Relaxed structures: P-4m2 AlInAs2(100) [zincblende (110)] on P63/mmc MoSe2(0001)

4 cells of AlInAs2(100) on 10 of MoSe2(0001), with [001] along [1-100]; the film is strained by −0.1% and −2.8% in the plane and +1.4% along its normal. The learned potential PET-MAD placed the film on the substrate, for up to three pairs of terminations. DFT then relaxed up to 6 Å on each side of the interface, with the rest of the substrate held and the rest of the film rigid, and the same atoms of each slab alone.

The interface (24 Al, 48 As, 24 In, 40 Mo and 80 Se atoms), relaxed in r2SCAN+rVV10:
216
Lattice="0 5.733 0 -16.5498 0 0 0 0 64" pbc="T T F"
Se -14.89 0.955 7.136
Se -11.58 0.955 7.136
Se -8.27 0.955 7.136
Se -4.96 0.955 7.136
Se -1.65 0.955 7.136
Se -16.545 3.822 7.136
Se -13.235 3.822 7.136
Se -9.925 3.822 7.136
Se -6.615 3.822 7.136
Se -3.305 3.822 7.136
Mo -16.547 1.91 8.791
Mo -13.237 1.91 8.791
Mo -9.927 1.91 8.791
Mo -6.617 1.91 8.791
Mo -3.307 1.91 8.791
Mo -14.892 4.777 8.791
Mo -11.582 4.777 8.791
Mo -8.272 4.777 8.791
Mo -4.962 4.777 8.791
Mo -1.652 4.777 8.791
Se -14.892 0.954 10.44
Se -11.582 0.954 10.44
Se -8.273 0.954 10.44
Se -4.963 0.954 10.44
Se -1.653 0.954 10.44
Se -16.547 3.821 10.44
Se -13.237 3.821 10.44
Se -9.928 3.821 10.44
Se -6.617 3.821 10.44
Se -3.308 3.821 10.44
Se -13.24 1.911 13.725
Se -9.93 1.911 13.725
Se -6.62 1.911 13.725
Se -3.31 1.911 13.725
Se 0 1.911 13.725
Se -14.895 4.777 13.725
Se -11.585 4.777 13.725
Se -8.275 4.777 13.725
Se -4.965 4.777 13.725
Se -1.655 4.777 13.725
Mo -14.895 0.956 15.384
Mo -11.585 0.956 15.384
Mo -8.275 0.956 15.384
Mo -4.965 0.956 15.384
Mo -1.655 0.956 15.384
Mo -13.24 3.822 15.384
Mo -9.93 3.822 15.384
Mo -6.62 3.822 15.384
Mo -3.31 3.822 15.384
Mo 0 3.822 15.384
Se -13.24 1.911 17.043
Se -9.93 1.911 17.043
Se -6.62 1.911 17.043
Se -3.31 1.911 17.043
Se 0 1.911 17.043
Se -14.895 4.777 17.043
Se -11.585 4.777 17.043
Se -8.275 4.777 17.043
Se -4.965 4.777 17.043
Se -1.655 4.777 17.043
Se -14.895 0.956 20.288
Se -11.585 0.956 20.288
Se -8.275 0.956 20.288
Se -4.965 0.956 20.288
Se -1.655 0.956 20.288
Se -13.24 3.822 20.288
Se -9.93 3.822 20.288
Se -6.62 3.822 20.288
Se -3.31 3.822 20.288
Se 0 3.822 20.288
Mo -13.24 1.911 21.947
Mo -9.93 1.911 21.947
Mo -6.62 1.911 21.947
Mo -3.31 1.911 21.947
Mo 0 1.911 21.947
Mo -14.895 4.777 21.947
Mo -11.585 4.777 21.947
Mo -8.275 4.777 21.947
Mo -4.965 4.777 21.947
Mo -1.655 4.777 21.947
Se -14.895 0.956 23.606
Se -11.585 0.956 23.606
Se -8.275 0.956 23.606
Se -4.965 0.956 23.606
Se -1.655 0.956 23.606
Se -13.24 3.822 23.606
Se -9.93 3.822 23.606
Se -6.62 3.822 23.606
Se -3.31 3.822 23.606
Se 0 3.822 23.606
Se -16.547 1.899 26.843
Se -13.241 1.901 26.847
Se -9.935 1.894 26.835
Se -6.622 1.887 26.823
Se -3.306 1.891 26.829
Se -8.278 4.741 26.847
Se -4.964 4.737 26.845
Se -1.652 4.751 26.85
Se -14.894 4.763 26.855
Se -11.588 4.758 26.853
Mo -14.896 0.949 28.503
Mo -11.584 0.945 28.498
Mo -8.274 0.931 28.48
Mo -4.966 0.928 28.475
Mo -1.657 0.939 28.491
Mo -13.241 3.805 28.513
Mo -9.933 3.794 28.509
Mo -6.621 3.784 28.505
Mo -3.308 3.789 28.507
Mo 0.002 3.802 28.511
Se -6.616 1.862 30.136
Se -3.323 1.869 30.144
Se -13.236 1.891 30.171
Se -9.916 1.877 30.154
Se -0.011 1.887 30.165
Se -14.895 4.777 30.159
Se -11.586 4.773 30.159
Se -8.277 4.76 30.157
Se -4.964 4.756 30.155
Se -1.653 4.768 30.158
As -15.065 3.084 33.313
As -10.942 3.089 33.323
As -6.798 3.096 33.342
As -2.644 3.091 33.331
In -13.005 4.499 33.9
In -8.87 4.501 33.881
In -4.721 4.498 33.873
In -0.579 4.5 33.893
Al -15.07 2.042 35.541
Al -10.928 2.043 35.544
Al -2.66 2.042 35.546
As -13 0.713 35.587
As -8.862 0.709 35.583
As -4.725 0.706 35.578
As -0.588 0.711 35.586
Al -6.792 2.043 35.55
As -15.068 3.293 37.682
As -10.93 3.294 37.684
As -6.792 3.294 37.688
As -2.656 3.293 37.686
In -12.999 4.877 37.696
In -8.861 4.878 37.693
In -4.724 4.879 37.691
In -0.588 4.877 37.695
As -13 0.695 39.785
As -8.862 0.695 39.785
As -4.725 0.695 39.785
As -0.587 0.695 39.785
Al -15.069 2.014 39.786
Al -10.931 2.014 39.786
Al -6.794 2.014 39.786
Al -2.656 2.014 39.786
As -15.068 3.308 41.883
As -10.931 3.308 41.883
As -6.793 3.308 41.883
As -2.656 3.308 41.883
In -13 4.882 41.883
In -8.862 4.882 41.883
In -4.725 4.882 41.883
In -0.587 4.882 41.883
As -13 0.695 43.981
As -8.862 0.695 43.981
As -4.725 0.695 43.981
As -0.587 0.695 43.981
Al -15.069 2.014 43.981
Al -10.931 2.014 43.981
Al -6.794 2.014 43.981
Al -2.656 2.014 43.981
As -15.068 3.308 46.079
As -10.931 3.308 46.079
As -6.793 3.308 46.079
As -2.656 3.308 46.079
In -13 4.882 46.079
In -8.862 4.882 46.079
In -4.725 4.882 46.079
In -0.587 4.882 46.079
As -13 0.695 48.177
As -8.862 0.695 48.177
As -4.725 0.695 48.177
As -0.587 0.695 48.177
Al -15.069 2.014 48.177
Al -10.931 2.014 48.177
Al -6.794 2.014 48.177
Al -2.656 2.014 48.177
As -15.068 3.308 50.275
As -10.931 3.308 50.275
As -6.793 3.308 50.275
As -2.656 3.308 50.275
In -13 4.882 50.275
In -8.862 4.882 50.275
In -4.725 4.882 50.275
In -0.587 4.882 50.275
Al -15.069 1.995 52.341
Al -10.932 1.995 52.341
Al -6.795 1.995 52.341
Al -2.657 1.995 52.341
As -13.001 0.667 52.403
As -8.863 0.667 52.403
As -4.726 0.667 52.403
As -0.588 0.667 52.403
As -15.069 3.329 54.407
As -10.931 3.329 54.407
As -6.794 3.329 54.407
As -2.656 3.329 54.407
In -12.999 4.918 54.599
In -8.861 4.918 54.599
In -4.724 4.918 54.599
In -0.587 4.918 54.599
Al -15.072 1.614 56.12
Al -10.934 1.614 56.12
Al -6.797 1.614 56.12
Al -2.66 1.614 56.12
As -13.003 0.544 56.876
As -8.866 0.544 56.876
As -4.729 0.544 56.876
As -0.591 0.544 56.876

The strained slab of P-4m2 AlInAs2(100) [zincblende (110)] alone (24 Al, 48 As and 24 In atoms), relaxed in r2SCAN+rVV10:
96
Lattice="0 5.733 0 -16.5498 0 0 0 0 38.4" pbc="T T F"
As -15.074 3.066 7.415
As -10.936 3.066 7.416
As -6.798 3.064 7.415
As -2.662 3.066 7.413
In -13.005 4.442 8.065
In -8.867 4.441 8.065
In -4.731 4.442 8.065
In -0.593 4.443 8.065
Al -15.07 2.012 9.636
Al -10.933 2.011 9.637
Al -6.796 2.011 9.637
Al -2.659 2.013 9.635
As -13.002 0.69 9.711
As -8.865 0.689 9.712
As -4.727 0.69 9.71
As -0.591 0.691 9.711
As -15.07 3.277 11.785
As -10.931 3.276 11.785
As -6.794 3.277 11.785
As -2.656 3.277 11.785
In -12.999 4.864 11.825
In -8.862 4.864 11.827
In -4.725 4.864 11.825
In -0.588 4.865 11.825
As -13.002 0.694 13.895
As -8.865 0.694 13.895
As -4.727 0.694 13.895
As -0.59 0.694 13.895
Al -15.071 2.013 13.896
Al -10.934 2.013 13.896
Al -6.796 2.013 13.896
Al -2.659 2.013 13.896
As -15.071 3.307 15.994
As -10.934 3.307 15.994
As -6.796 3.307 15.994
As -2.659 3.307 15.994
In -13.002 4.881 15.993
In -8.865 4.881 15.993
In -4.728 4.881 15.993
In -0.59 4.881 15.993
As -13.002 0.694 18.091
As -8.865 0.694 18.091
As -4.727 0.694 18.091
As -0.59 0.694 18.091
Al -15.071 2.013 18.092
Al -10.934 2.013 18.092
Al -6.796 2.013 18.092
Al -2.659 2.013 18.092
As -15.071 3.307 20.189
As -10.934 3.307 20.189
As -6.796 3.307 20.189
As -2.659 3.307 20.189
In -13.002 4.881 20.189
In -8.865 4.881 20.189
In -4.728 4.881 20.189
In -0.59 4.881 20.189
As -13.002 0.694 22.287
As -8.865 0.694 22.287
As -4.727 0.694 22.287
As -0.59 0.694 22.287
Al -15.071 2.013 22.288
Al -10.934 2.013 22.288
Al -6.796 2.013 22.288
Al -2.659 2.013 22.288
As -15.071 3.307 24.385
As -10.934 3.307 24.385
As -6.796 3.307 24.385
As -2.659 3.307 24.385
In -13.002 4.881 24.385
In -8.865 4.881 24.385
In -4.728 4.881 24.385
In -0.59 4.881 24.385
As -13.003 0.666 26.513
As -8.866 0.666 26.513
As -4.728 0.666 26.513
As -0.591 0.666 26.513
Al -15.072 1.994 26.451
Al -10.935 1.994 26.451
Al -6.797 1.994 26.451
Al -2.66 1.994 26.451
As -15.071 3.328 28.517
As -10.934 3.328 28.517
As -6.796 3.328 28.517
As -2.659 3.328 28.517
In -13.002 4.917 28.71
In -8.864 4.917 28.71
In -4.727 4.917 28.71
In -0.589 4.917 28.71
Al -15.075 1.613 30.231
Al -10.937 1.613 30.231
Al -6.8 1.613 30.231
Al -2.662 1.613 30.231
As -13.006 0.543 30.987
As -8.869 0.543 30.987
As -4.731 0.543 30.987
As -0.594 0.543 30.987

The interface (24 Al, 48 As, 24 In, 40 Mo and 80 Se atoms), relaxed in r2SCAN+rVV10:
216
Lattice="0 5.733 0 -16.5498 0 0 0 0 64" pbc="T T F"
Se -14.89 0.955 7.093
Se -11.58 0.955 7.093
Se -8.27 0.955 7.093
Se -4.96 0.955 7.093
Se -1.65 0.955 7.093
Se -16.545 3.822 7.093
Se -13.235 3.822 7.093
Se -9.925 3.822 7.093
Se -6.615 3.822 7.093
Se -3.305 3.822 7.093
Mo -16.547 1.91 8.747
Mo -13.237 1.91 8.747
Mo -9.927 1.91 8.747
Mo -6.617 1.91 8.747
Mo -3.307 1.91 8.747
Mo -14.892 4.777 8.747
Mo -11.582 4.777 8.747
Mo -8.272 4.777 8.747
Mo -4.962 4.777 8.747
Mo -1.652 4.777 8.747
Se -14.892 0.954 10.396
Se -11.582 0.954 10.396
Se -8.273 0.954 10.396
Se -4.963 0.954 10.396
Se -1.653 0.954 10.396
Se -16.547 3.821 10.396
Se -13.237 3.821 10.396
Se -9.928 3.821 10.396
Se -6.617 3.821 10.396
Se -3.308 3.821 10.396
Se -13.24 1.911 13.681
Se -9.93 1.911 13.681
Se -6.62 1.911 13.681
Se -3.31 1.911 13.681
Se 0 1.911 13.681
Se -14.895 4.777 13.681
Se -11.585 4.777 13.681
Se -8.275 4.777 13.681
Se -4.965 4.777 13.681
Se -1.655 4.777 13.681
Mo -14.895 0.956 15.34
Mo -11.585 0.956 15.34
Mo -8.275 0.956 15.34
Mo -4.965 0.956 15.34
Mo -1.655 0.956 15.34
Mo -13.24 3.822 15.34
Mo -9.93 3.822 15.34
Mo -6.62 3.822 15.34
Mo -3.31 3.822 15.34
Mo 0 3.822 15.34
Se -13.24 1.911 17
Se -9.93 1.911 17
Se -6.62 1.911 17
Se -3.31 1.911 17
Se 0 1.911 17
Se -14.895 4.777 17
Se -11.585 4.777 17
Se -8.275 4.777 17
Se -4.965 4.777 17
Se -1.655 4.777 17
Se -14.895 0.956 20.244
Se -11.585 0.956 20.244
Se -8.275 0.956 20.244
Se -4.965 0.956 20.244
Se -1.655 0.956 20.244
Se -13.24 3.822 20.244
Se -9.93 3.822 20.244
Se -6.62 3.822 20.244
Se -3.31 3.822 20.244
Se 0 3.822 20.244
Mo -13.24 1.911 21.903
Mo -9.93 1.911 21.903
Mo -6.62 1.911 21.903
Mo -3.31 1.911 21.903
Mo 0 1.911 21.903
Mo -14.895 4.777 21.903
Mo -11.585 4.777 21.903
Mo -8.275 4.777 21.903
Mo -4.965 4.777 21.903
Mo -1.655 4.777 21.903
Se -14.895 0.956 23.563
Se -11.585 0.956 23.563
Se -8.275 0.956 23.563
Se -4.965 0.956 23.563
Se -1.655 0.956 23.563
Se -13.24 3.822 23.563
Se -9.93 3.822 23.563
Se -6.62 3.822 23.563
Se -3.31 3.822 23.563
Se 0 3.822 23.563
Se -13.243 1.917 26.812
Se -9.933 1.909 26.807
Se -6.622 1.905 26.803
Se -3.311 1.91 26.807
Se -0.002 1.918 26.813
Se -14.897 4.781 26.819
Se -11.588 4.773 26.818
Se -8.277 4.76 26.817
Se -4.967 4.761 26.817
Se -1.657 4.775 26.818
Mo -8.277 0.946 28.456
Mo -4.967 0.947 28.457
Mo -14.897 0.966 28.469
Mo -11.587 0.958 28.464
Mo -1.658 0.959 28.465
Mo -13.243 3.822 28.477
Mo -9.934 3.811 28.477
Mo -6.622 3.806 28.478
Mo -3.31 3.813 28.477
Mo -0.001 3.823 28.477
Se -13.237 1.909 30.132
Se -9.924 1.894 30.121
Se -6.623 1.886 30.114
Se -3.321 1.897 30.123
Se -0.006 1.911 30.133
Se -14.897 4.794 30.122
Se -11.591 4.785 30.126
Se -8.279 4.773 30.13
Se -4.964 4.774 30.13
Se -1.654 4.787 30.125
As -14.834 3.344 33.328
As -10.705 3.354 33.339
As -2.411 3.352 33.336
As -6.556 3.364 33.35
Al -12.771 4.432 34.086
Al -8.632 4.434 34.08
Al -4.482 4.434 34.081
Al -0.346 4.432 34.087
In -14.832 2 35.619
In -10.693 1.999 35.618
In -6.558 1.998 35.62
In -2.421 1.999 35.618
As -12.765 0.412 35.803
As -8.627 0.411 35.801
As -4.488 0.411 35.801
As -0.35 0.412 35.803
As -14.833 3.479 37.812
As -10.696 3.478 37.812
As -6.558 3.478 37.812
As -2.42 3.478 37.812
Al -12.765 4.811 37.878
Al -8.627 4.811 37.877
Al -4.489 4.811 37.877
Al -0.352 4.812 37.878
As -12.765 0.388 39.946
As -8.627 0.388 39.946
As -4.49 0.388 39.946
As -0.352 0.388 39.946
In -14.834 1.962 39.946
In -10.696 1.962 39.946
In -6.559 1.962 39.946
In -2.421 1.962 39.946
As -14.834 3.508 42.044
As -10.696 3.508 42.044
As -6.559 3.508 42.044
As -2.421 3.508 42.044
Al -12.765 4.827 42.044
Al -8.627 4.827 42.044
Al -4.49 4.827 42.044
Al -0.353 4.827 42.044
As -12.765 0.388 44.142
As -8.627 0.388 44.142
As -4.49 0.388 44.142
As -0.352 0.388 44.142
In -14.834 1.962 44.142
In -10.696 1.962 44.142
In -6.559 1.962 44.142
In -2.421 1.962 44.142
As -14.834 3.508 46.24
As -10.696 3.508 46.24
As -6.559 3.508 46.24
As -2.421 3.508 46.24
Al -12.765 4.827 46.24
Al -8.627 4.827 46.24
Al -4.49 4.827 46.24
Al -0.353 4.827 46.24
As -12.765 0.388 48.338
As -8.627 0.388 48.338
As -4.49 0.388 48.338
As -0.352 0.388 48.338
In -14.834 1.962 48.338
In -10.696 1.962 48.338
In -6.559 1.962 48.338
In -2.421 1.962 48.338
As -14.834 3.508 50.435
As -10.696 3.508 50.435
As -6.559 3.508 50.435
As -2.421 3.508 50.435
Al -12.765 4.827 50.436
Al -8.627 4.827 50.436
Al -4.49 4.827 50.436
Al -0.353 4.827 50.436
As -12.762 0.358 52.547
As -8.625 0.358 52.547
As -4.487 0.358 52.547
As -0.35 0.358 52.547
In -14.83 1.946 52.506
In -10.693 1.946 52.506
In -6.555 1.946 52.506
In -2.418 1.946 52.506
As -14.833 3.505 54.62
As -10.696 3.505 54.62
As -6.559 3.505 54.62
As -2.421 3.505 54.62
Al -12.764 4.826 54.696
Al -8.627 4.826 54.696
Al -4.489 4.826 54.696
Al -0.352 4.826 54.696
In -14.836 1.523 56.266
In -10.699 1.523 56.266
In -6.561 1.523 56.266
In -2.424 1.523 56.266
As -12.767 0.147 56.917
As -8.63 0.147 56.917
As -4.492 0.147 56.917
As -0.355 0.147 56.917

The strained slab of P-4m2 AlInAs2(100) [zincblende (110)] alone (24 Al, 48 As and 24 In atoms), relaxed in r2SCAN+rVV10:
96
Lattice="0 5.733 0 -16.5498 0 0 0 0 38.4" pbc="T T F"
As -14.835 3.34 7.399
As -10.699 3.341 7.4
As -6.561 3.342 7.4
As -2.422 3.342 7.4
Al -12.767 4.406 8.172
Al -8.63 4.406 8.172
Al -4.492 4.406 8.172
Al -0.353 4.406 8.172
In -14.834 1.985 9.681
In -10.697 1.985 9.681
In -6.56 1.985 9.681
In -2.422 1.985 9.681
As -12.766 0.399 9.878
As -8.628 0.399 9.878
As -4.491 0.399 9.878
As -0.353 0.399 9.878
As -14.834 3.465 11.878
As -10.697 3.466 11.878
As -6.559 3.466 11.878
As -2.422 3.466 11.878
Al -12.766 4.8 11.951
Al -8.628 4.8 11.951
Al -4.491 4.8 11.951
Al -0.353 4.8 11.951
As -12.765 0.376 14.016
As -8.628 0.376 14.016
As -4.49 0.376 14.016
As -0.353 0.376 14.016
In -14.834 1.95 14.016
In -10.697 1.95 14.016
In -6.559 1.95 14.016
In -2.422 1.95 14.016
As -14.834 3.496 16.114
As -10.697 3.496 16.114
As -6.559 3.496 16.114
As -2.422 3.496 16.114
Al -12.765 4.815 16.114
Al -8.628 4.815 16.114
Al -4.491 4.815 16.114
Al -0.353 4.815 16.114
As -12.765 0.376 18.212
As -8.628 0.376 18.212
As -4.49 0.376 18.212
As -0.353 0.376 18.212
In -14.834 1.95 18.212
In -10.697 1.95 18.212
In -6.559 1.95 18.212
In -2.422 1.95 18.212
As -14.834 3.496 20.309
As -10.697 3.496 20.309
As -6.559 3.496 20.309
As -2.422 3.496 20.309
Al -12.765 4.815 20.31
Al -8.628 4.815 20.31
Al -4.491 4.815 20.31
Al -0.353 4.815 20.31
As -12.765 0.376 22.408
As -8.628 0.376 22.408
As -4.49 0.376 22.408
As -0.353 0.376 22.408
In -14.834 1.95 22.407
In -10.697 1.95 22.407
In -6.559 1.95 22.407
In -2.422 1.95 22.407
As -14.834 3.496 24.505
As -10.697 3.496 24.505
As -6.559 3.496 24.505
As -2.422 3.496 24.505
Al -12.765 4.815 24.506
Al -8.628 4.815 24.506
Al -4.491 4.815 24.506
Al -0.353 4.815 24.506
As -12.763 0.346 26.617
As -8.625 0.346 26.617
As -4.488 0.346 26.617
As -0.35 0.346 26.617
In -14.831 1.934 26.576
In -10.693 1.934 26.576
In -6.556 1.934 26.576
In -2.418 1.934 26.576
As -14.834 3.493 28.689
As -10.697 3.493 28.689
As -6.559 3.493 28.689
As -2.422 3.493 28.689
Al -12.765 4.814 28.766
Al -8.627 4.814 28.766
Al -4.49 4.814 28.766
Al -0.353 4.814 28.766
In -14.837 1.511 30.335
In -10.699 1.511 30.335
In -6.562 1.511 30.335
In -2.424 1.511 30.335
As -12.768 0.135 30.987
As -8.63 0.135 30.987
As -4.493 0.135 30.987
As -0.355 0.135 30.987
